Relaxed structures: CdInSbS

In CdInSbS, every In atom was replaced by Sc or Tl. Each began in the structure of CdInSbS, and the atoms and the lattice relaxed within its symmetry.

CdInSbS (R3m), relaxed in PBEsol (VASP):
{"group": "R3m", "cell": {"a": 4.411, "c": 21.239}, "sites": [["Cd", "3a", 0, 0, 0.9986], ["In", "3a", 0, 0, 0.511], ["S", "3a", 0, 0, 0.6299], ["Sb", "3a", 0, 0, 0.1293]]}

CdInSbS (R3m), relaxed in BEEF-vdW (VASP):
{"group": "R3m", "cell": {"a": 4.531, "c": 21.746}, "sites": [["Cd", "3a", 0, 0, 0.9991], ["In", "3a", 0, 0, 0.5107], ["S", "3a", 0, 0, 0.6289], ["Sb", "3a", 0, 0, 0.13]]}

CdInSbS (R3m), relaxed in B3PW91 (VASP):
{"group": "R3m", "cell": {"a": 4.454, "c": 21.386}, "sites": [["Cd", "3a", 0, 0, 0.0004], ["In", "3a", 0, 0, 0.4899], ["S", "3a", 0, 0, 0.3711], ["Sb", "3a", 0, 0, 0.8698]]}

CdInSbS (R3m), relaxed in BLYP (SIESTA):
{"group": "R3m", "cell": {"a": 4.576, "c": 21.995}, "sites": [["Cd", "3a", 0, 0, 0.999], ["In", "3a", 0, 0, 0.5105], ["S", "3a", 0, 0, 0.6299], ["Sb", "3a", 0, 0, 0.1294]]}

CdScSbS (R3m), relaxed in r2SCAN (GPAW):
{"group": "R3m", "cell": {"a": 4.383, "c": 21.771}, "sites": [["Cd", "3a", 0, 0, 0.9996], ["S", "3a", 0, 0, 0.3724], ["Sb", "3a", 0, 0, 0.8732], ["Sc", "3a", 0, 0, 0.486]]}

CdScSbS (R3m), relaxed in B3PW91 (VASP):
{"group": "R3m", "cell": {"a": 4.411, "c": 21.82}, "sites": [["Cd", "3a", 0, 0, 0.0005], ["S", "3a", 0, 0, 0.6271], ["Sb", "3a", 0, 0, 0.1273], ["Sc", "3a", 0, 0, 0.5139]]}

CdTlSbS (R3m), relaxed in BEEF-vdW (VASP):
{"group": "R3m", "cell": {"a": 4.592, "c": 22.098}, "sites": [["Cd", "3a", 0, 0, 0.998], ["S", "3a", 0, 0, 0.6323], ["Sb", "3a", 0, 0, 0.1283], ["Tl", "3a", 0, 0, 0.5102]]}

CdTlSbS (R3m), relaxed in r2SCAN (GPAW):
{"group": "R3m", "cell": {"a": 4.481, "c": 21.579}, "sites": [["Cd", "3a", 0, 0, 0.002], ["S", "3a", 0, 0, 0.3678], ["Sb", "3a", 0, 0, 0.8714], ["Tl", "3a", 0, 0, 0.4901]]}

CdTlSbS (R3m), relaxed in BLYP (SIESTA):
{"group": "R3m", "cell": {"a": 4.64, "c": 22.41}, "sites": [["Cd", "3a", 0, 0, 0.0024], ["S", "3a", 0, 0, 0.3666], ["Sb", "3a", 0, 0, 0.8728], ["Tl", "3a", 0, 0, 0.4895]]}

CdScSbS (R3m), held on the lattice of CdInSbS, relaxed in PBEsol (VASP):
{"group": "R3m", "cell": {"a": 4.41, "c": 21.244}, "sites": [["Cd", "3a", 0, 0, 0.0016], ["S", "3a", 0, 0, 0.371], ["Sb", "3a", 0, 0, 0.8724], ["Sc", "3a", 0, 0, 0.4862]]}

CdScSbS (R3m), held on the lattice of CdInSbS, relaxed in r2SCAN (GPAW):
{"group": "R3m", "cell": {"a": 4.434, "c": 21.321}, "sites": [["Cd", "3a", 0, 0, 0.9992], ["S", "3a", 0, 0, 0.6283], ["Sb", "3a", 0, 0, 0.1281], ["Sc", "3a", 0, 0, 0.5132]]}
